Relaxed structures: Fm-3m SrTe(100) on R-3 TiNb3O6(11-20)

3 cells of SrTe(100) on 1 of TiNb3O6(11-20), with [001] along [1-10-1]; the film is strained by +1.6% and −3.4% in the plane and +0.5% along its normal. The learned potential PET-MAD placed the film on the substrate, for up to three pairs of terminations. DFT then relaxed up to 6 Å on each side of the interface, with the rest of the substrate held and the rest of the film rigid, and the same atoms of each slab alone.

The interface (36 Nb, 72 O, 18 Sr, 18 Te and 12 Ti atoms), relaxed in r2SCAN+rVV10:
156
Lattice="6.6211 0 0 -2.814 9.9192 0 0 0 57.6" pbc="T T F"
O 2.512 0.909 6.918
O 1.617 8.69 7.192
Nb -0.182 9.089 7.802
O 5.279 1.693 8.089
Nb 3.208 1.742 8.512
O -2.184 9.149 8.561
Nb 2.32 9.608 8.727
O -0.492 7.216 8.884
O 1.321 2.225 9.181
Ti -0.485 2.444 9.646
Ti 4.434 7.396 9.72
O 2.553 7.796 9.765
O 4.136 2.78 10.14
Nb 1.523 0.353 10.155
Nb 0.635 8.173 10.397
O 6 0.802 10.529
O 4.378 5.816 10.716
O -0.228 3.726 11.025
Nb 3.983 0.871 11.138
O -1.42 8.397 11.11
Nb 4.492 4.095 11.826
O 2.092 1.29 11.874
O 0.537 6.533 11.929
O 1.296 9.048 12.199
O 2.55 4.132 12.522
Nb -1.512 6.695 12.542
Nb 0.425 4.649 12.757
O 4.376 2.223 12.862
O 3.193 7.095 13.11
Ti 2.365 2.249 13.459
Ti 1.442 7.67 13.459
O 0.615 2.825 13.808
Nb 3.376 5.268 14.147
O -0.58 7.708 14.057
Nb 5.327 3.217 14.405
O 1.246 5.788 14.392
O 2.501 0.842 14.69
O 3.274 3.381 14.989
O 1.723 8.639 15.039
Nb -0.699 5.839 15.094
O 3.988 6.239 15.831
Nb -0.212 9.04 15.777
O 5.251 1.579 15.881
O -0.597 4.118 16.18
Nb 3.197 1.743 16.465
O -2.157 9.091 16.479
Nb 2.335 9.611 16.723
O -0.33 7.17 16.814
O 1.289 2.135 17.062
Ti -0.461 2.71 17.411
Ti 4.268 7.209 17.411
O 2.518 7.784 17.76
O 4.138 2.749 18.009
Nb 1.473 0.308 18.099
O 5.964 0.829 18.343
Nb 0.61 8.176 18.357
O 4.404 5.801 18.642
O -1.444 8.341 18.941
Nb 4.019 0.879 19.046
O -0.181 3.68 18.991
Nb 4.506 4.08 19.728
O 2.084 1.28 19.783
O 0.533 6.538 19.833
O 1.306 9.078 20.132
O 2.561 4.131 20.431
Nb -1.52 6.703 20.417
Nb 0.431 4.651 20.675
O 4.387 2.211 20.765
O 3.193 7.095 21.014
Ti 2.365 2.249 21.363
Ti 1.442 7.67 21.363
O 0.615 2.825 21.712
O -0.58 7.708 21.96
Nb 3.376 5.268 22.051
Nb 5.327 3.217 22.309
O 1.246 5.788 22.295
O 2.501 0.842 22.594
O 3.274 3.381 22.893
O 1.723 8.639 22.943
Nb -0.699 5.839 22.998
O 3.988 6.239 23.735
Nb -0.212 9.04 23.68
O 5.251 1.579 23.785
O -0.597 4.118 24.084
Nb 3.197 1.743 24.369
O -2.157 9.091 24.383
Nb 2.335 9.611 24.627
O -0.33 7.17 24.717
O 1.289 2.135 24.966
Ti -0.461 2.71 25.315
Ti 4.268 7.209 25.315
O 2.521 7.786 25.662
O 4.138 2.749 25.902
Nb 1.469 0.309 26.011
O 5.968 0.833 26.247
Nb 0.6 8.179 26.245
O 4.411 5.825 26.56
O -1.442 8.348 26.848
O -0.192 3.684 26.895
Nb 4.018 0.873 26.954
Nb 4.522 4.089 27.612
O 2.113 1.215 27.734
O 0.537 6.503 27.686
O 1.321 9.085 28.047
O 2.498 4.136 28.219
Nb -1.551 6.718 28.374
O 4.371 2.205 28.605
Nb 0.384 4.627 28.621
O 3.166 7.104 28.978
Ti 2.343 2.509 29.122
Ti 1.3 7.516 29.076
O 0.561 2.767 29.583
O -0.419 7.677 29.862
Nb 3.394 5.286 30.013
O 1.265 5.748 30.175
Nb 5.285 3.228 30.252
O 3.229 3.263 30.623
Nb -0.722 5.836 30.996
O 4.012 6.203 31.603
O -0.57 4.036 31.842
Te 6.265 0.263 33.698
Te 0.094 6.939 33.719
Sr 3.389 6.833 33.863
Sr 2.964 0.332 34.023
Sr -0.152 3.536 34.118
Te 3.128 3.547 34.101
Sr 6.266 0.253 37.222
Te 2.955 0.228 37.286
Sr 3.133 3.572 37.332
Sr 0.002 6.854 37.262
Te 3.316 6.887 37.259
Te -0.18 3.563 37.383
Sr 2.964 0.255 40.634
Te 6.274 0.255 40.634
Sr -0.181 3.561 40.634
Te 3.129 3.561 40.634
Te -0.016 6.868 40.634
Sr 3.295 6.868 40.634
Te 2.964 0.255 43.99
Sr 6.274 0.255 43.99
Te -0.181 3.561 43.99
Sr 3.129 3.561 43.99
Sr -0.016 6.868 43.99
Te 3.295 6.868 43.99
Sr 2.97 0.259 47.348
Te 6.279 0.26 47.302
Sr -0.175 3.566 47.348
Te 3.134 3.567 47.302
Te -0.011 6.873 47.302
Sr 3.301 6.872 47.348
Sr 6.278 0.259 50.566
Sr 3.133 3.566 50.566
Sr -0.012 6.872 50.566
Te 2.967 0.261 50.698
Te -0.178 3.568 50.698
Te 3.298 6.874 50.698

The strained slab of Fm-3m SrTe(100) alone (18 Sr and 18 Te atoms), relaxed in r2SCAN+rVV10:
36
Lattice="6.6211 0 0 -2.814 9.9192 0 0 0 30.24" pbc="T T F"
Te 6.256 0.265 6.735
Te 3.111 3.571 6.735
Te -0.034 6.877 6.735
Sr 2.946 0.262 6.866
Sr -0.199 3.569 6.866
Sr 3.277 6.875 6.866
Te 2.945 0.263 10.129
Sr 6.256 0.261 10.085
Te -0.2 3.569 10.129
Sr 3.111 3.567 10.085
Sr -0.034 6.873 10.085
Te 3.276 6.875 10.129
Sr 2.943 0.259 13.441
Te 6.253 0.259 13.441
Sr -0.202 3.565 13.441
Te 3.108 3.565 13.441
Te -0.037 6.872 13.441
Sr 3.274 6.872 13.441
Te 2.943 0.259 16.797
Sr 6.253 0.259 16.797
Te -0.202 3.565 16.797
Sr 3.108 3.565 16.797
Sr -0.037 6.872 16.797
Te 3.274 6.872 16.797
Te 6.258 0.264 20.11
Te 3.113 3.57 20.11
Te -0.032 6.877 20.11
Sr 2.949 0.263 20.155
Sr -0.196 3.569 20.155
Sr 3.28 6.876 20.155
Sr 6.257 0.263 23.374
Sr 3.112 3.569 23.374
Sr -0.033 6.876 23.374
Te 2.946 0.265 23.505
Te -0.199 3.571 23.505
Te 3.277 6.878 23.505
